Relaxed structures from a DFT study of the reaction Si3H8(g) + H* → SiH3* + Si2H6(g) (exchange with a surface group; the two bonds swap partners) at a surface Ge atom on H-covered Ge(110)

They can include metastable forms and reference structures, such as a clean host or a free molecule. Learned potentials proposed many of the starting structures, and made any amorphous part.

A slab (Ge60H32Si3), relaxed in r2SCAN+rVV10 with the first 24 atoms held:
95
Lattice="12.0007 0 0 0 11.3144 0 0 0 30" pbc="T T F"
H 0 0.889 6
H 4 0.889 6
H 8.001 0.889 6
H 2 3.354 6
H 6 3.354 6
H 10.001 3.354 6
H 0 6.546 6
H 4 6.546 6
H 8.001 6.546 6
H 2 9.011 6
H 6 9.011 6
H 10.001 9.011 6
Ge 0 0 7.257
Ge 4 0 7.257
Ge 8.001 0 7.257
Ge 2 4.243 7.257
Ge 6 4.243 7.257
Ge 10.001 4.243 7.257
Ge 0 5.657 7.257
Ge 4 5.657 7.257
Ge 8.001 5.657 7.257
Ge 2 9.9 7.257
Ge 6 9.9 7.257
Ge 10.001 9.9 7.257
Ge -0.001 1.416 9.236
Ge 3.999 1.416 9.238
Ge 8 1.416 9.237
Ge 1.999 2.827 9.237
Ge 6 2.827 9.237
Ge 10 2.827 9.236
Ge 0 7.072 9.238
Ge 3.999 7.072 9.235
Ge 8 7.072 9.236
Ge 2 8.485 9.236
Ge 6 8.484 9.233
Ge 10 8.485 9.237
Ge -0.001 0.003 11.229
Ge 4 0.004 11.234
Ge 7.999 0.004 11.23
Ge 2 4.238 11.231
Ge 5.999 4.238 11.232
Ge 9.999 4.24 11.229
Ge -0.001 5.655 11.229
Ge 3.999 5.654 11.223
Ge 7.999 5.654 11.225
Ge 1.999 9.902 11.227
Ge 6 9.903 11.219
Ge 10 9.902 11.229
Ge 4.002 1.409 13.238
Ge 7.998 1.414 13.228
Ge 11.999 1.417 13.223
Ge 2.002 2.827 13.229
Ge 5.999 2.833 13.236
Ge 9.998 2.829 13.224
Ge 3.999 7.073 13.21
Ge 8 7.07 13.215
Ge 11.999 7.071 13.221
Ge 1.998 8.485 13.215
Ge 6.001 8.483 13.203
Ge 9.999 8.485 13.22
Ge 2.001 4.263 15.198
Ge 6 4.272 15.209
Ge 9.999 4.262 15.195
Ge -0.001 5.645 15.196
Ge 3.997 5.654 15.188
Ge 8.004 5.653 15.195
Ge 1.991 9.906 15.192
Ge 6.004 9.904 15.177
Ge 10.001 9.91 15.196
Ge 3.998 11.28 15.209
Ge 8 11.292 15.199
Ge 11.998 11.298 15.192
H 0 0.877 16.447
H 9.996 3.366 16.449
H 11.999 6.542 16.449
H 3.979 6.581 16.42
H 8.02 6.566 16.436
H 1.967 8.997 16.435
H 6.016 8.966 16.401
H 10.007 9.011 16.447
H 4.008 0.855 16.468
H 7.994 0.875 16.451
H 2.008 3.372 16.455
H 5.994 3.373 16.46
H 3.914 8.825 17.971
H 6.137 5.826 18.091
H 7.769 9.023 18.367
H 6.505 11.058 18.643
H 3.943 5.357 18.981
Si 5.176 6.165 19.171
Si 4.727 8.461 19.163
Si 6.721 9.69 19.183
H 3.93 8.807 20.373
H 5.791 5.793 20.472
H 7.222 9.803 20.578

A slab (Ge60H32Si3), relaxed in r2SCAN+rVV10 with the first 24 atoms held:
95
Lattice="12.0007 0 0 0 11.3144 0 0 0 30" pbc="T T F"
H 0 0.889 6
H 4 0.889 6
H 8.001 0.889 6
H 2 3.354 6
H 6 3.354 6
H 10.001 3.354 6
H 0 6.546 6
H 4 6.546 6
H 8.001 6.546 6
H 2 9.011 6
H 6 9.011 6
H 10.001 9.011 6
Ge 0 0 7.257
Ge 4 0 7.257
Ge 8.001 0 7.257
Ge 2 4.243 7.257
Ge 6 4.243 7.257
Ge 10.001 4.243 7.257
Ge 0 5.657 7.257
Ge 4 5.657 7.257
Ge 8.001 5.657 7.257
Ge 2 9.9 7.257
Ge 6 9.9 7.257
Ge 10.001 9.9 7.257
Ge -0.001 1.415 9.236
Ge 4.001 1.415 9.237
Ge 8 1.415 9.237
Ge 2 2.826 9.235
Ge 6.001 2.827 9.236
Ge 10 2.828 9.236
Ge 0 7.074 9.234
Ge 4.001 7.074 9.234
Ge 8.001 7.073 9.237
Ge 2 8.485 9.236
Ge 6.001 8.485 9.237
Ge 10 8.486 9.237
Ge 4.003 0.001 11.229
Ge 8 0.004 11.232
Ge 11.999 0.001 11.227
Ge 2 4.241 11.227
Ge 6.001 4.242 11.227
Ge 10.001 4.242 11.227
Ge 0 5.657 11.223
Ge 4 5.657 11.222
Ge 8.001 5.657 11.229
Ge 2 9.903 11.226
Ge 6.003 9.899 11.23
Ge 9.998 9.899 11.23
Ge 4.002 1.415 13.223
Ge 8 1.419 13.228
Ge 11.999 1.413 13.221
Ge 2 2.824 13.218
Ge 5.999 2.834 13.224
Ge 10.003 2.832 13.223
Ge 0.002 7.073 13.212
Ge 3.999 7.075 13.209
Ge 8.001 7.066 13.227
Ge 2 8.489 13.217
Ge 6.002 8.483 13.224
Ge 10 8.484 13.223
Ge 2.001 4.256 15.185
Ge 5.989 4.269 15.197
Ge 10.013 4.26 15.199
Ge 0.009 5.648 15.184
Ge 8.005 5.634 15.205
Ge 3.988 5.652 15.181
Ge 2.001 9.914 15.193
Ge 6.001 9.912 15.198
Ge 10 9.912 15.198
Ge 0 11.297 15.194
Ge 4.001 11.297 15.194
Ge 8 11.298 15.198
H 0 0.879 16.447
H 4.001 0.879 16.449
H 2.004 3.369 16.445
H 5.966 3.36 16.44
H 10.034 3.354 16.444
H 0.029 6.556 16.427
H 3.959 6.564 16.42
H 2.002 9.016 16.445
H 8 0.881 16.452
H 8.01 6.542 16.453
H 6.002 9.013 16.45
H 10 9.014 16.451
H 8.002 3.392 18.113
H 10.28 5.9 18.073
H 5.889 6.51 18.064
H 4.635 4.568 18.762
Si 5.778 5.455 19.103
Si 7.803 4.301 19.273
Si 9.56 5.854 19.371
H 9.025 7.213 19.65
H 10.533 5.506 20.438
H 5.498 6.114 20.405
H 7.789 3.468 20.507

A slab (Ge60H26Si), relaxed in r2SCAN+rVV10 with the first 24 atoms held:
87
Lattice="12.0007 0 0 0 11.3144 0 0 0 30" pbc="T T F"
H 0 0.889 6
H 4 0.889 6
H 8.001 0.889 6
H 2 3.354 6
H 6 3.354 6
H 10.001 3.354 6
H 0 6.546 6
H 4 6.546 6
H 8.001 6.546 6
H 2 9.011 6
H 6 9.011 6
H 10.001 9.011 6
Ge 0 0 7.257
Ge 4 0 7.257
Ge 8.001 0 7.257
Ge 2 4.243 7.257
Ge 6 4.243 7.257
Ge 10.001 4.243 7.257
Ge 0 5.657 7.257
Ge 4 5.657 7.257
Ge 8.001 5.657 7.257
Ge 2 9.9 7.257
Ge 6 9.9 7.257
Ge 10.001 9.9 7.257
Ge 0.001 1.416 9.236
Ge 4 1.415 9.236
Ge 7.999 1.416 9.236
Ge 2.002 2.829 9.236
Ge 5.999 2.829 9.235
Ge 10 2.828 9.236
Ge 0.001 7.073 9.235
Ge 4 7.07 9.246
Ge 7.999 7.074 9.234
Ge 2.001 8.483 9.235
Ge 5.999 8.484 9.235
Ge 10.001 8.482 9.233
Ge 2 4.247 11.226
Ge 5.999 4.246 11.226
Ge 9.999 4.25 11.223
Ge 0 5.662 11.228
Ge 7.998 5.663 11.227
Ge 2 9.895 11.227
Ge 6 9.896 11.228
Ge 10.001 9.893 11.225
Ge 4 11.31 11.224
Ge 8.003 11.309 11.223
Ge 11.999 11.31 11.223
Ge 4 5.664 11.253
Ge 3.999 1.413 13.21
Ge 8.008 1.414 13.209
Ge 11.993 1.418 13.207
Ge 1.996 2.819 13.204
Ge 6.005 2.816 13.202
Ge 9.999 2.836 13.213
Ge 0 7.071 13.226
Ge 8 7.072 13.225
Ge 1.996 8.491 13.23
Ge 6.004 8.492 13.23
Ge 10 8.485 13.224
Ge 4.001 7.083 13.263
Ge 8.007 0 15.188
Ge 11.99 0.005 15.185
Ge 2.006 4.24 15.174
Ge 5.997 4.236 15.17
Ge 10.001 4.257 15.191
Ge 0.008 5.632 15.192
Ge 4.003 5.636 15.239
Ge 7.993 5.631 15.19
Ge 1.988 9.941 15.188
Ge 6.005 9.938 15.19
Ge 10 9.922 15.192
Ge 3.998 11.311 15.19
H 3.999 0.899 16.439
H 8.011 0.901 16.437
H 11.987 0.904 16.435
H 1.998 3.346 16.43
H 6.006 3.343 16.427
H 10.001 3.355 16.44
H 0.017 6.526 16.447
H 7.984 6.525 16.445
H 10.003 9.031 16.449
H 1.968 9.056 16.445
H 6.016 9.051 16.448
Si 4.046 6.515 17.452
H 2.912 7.424 17.746
H 5.323 7.207 17.751
H 3.937 5.318 18.329
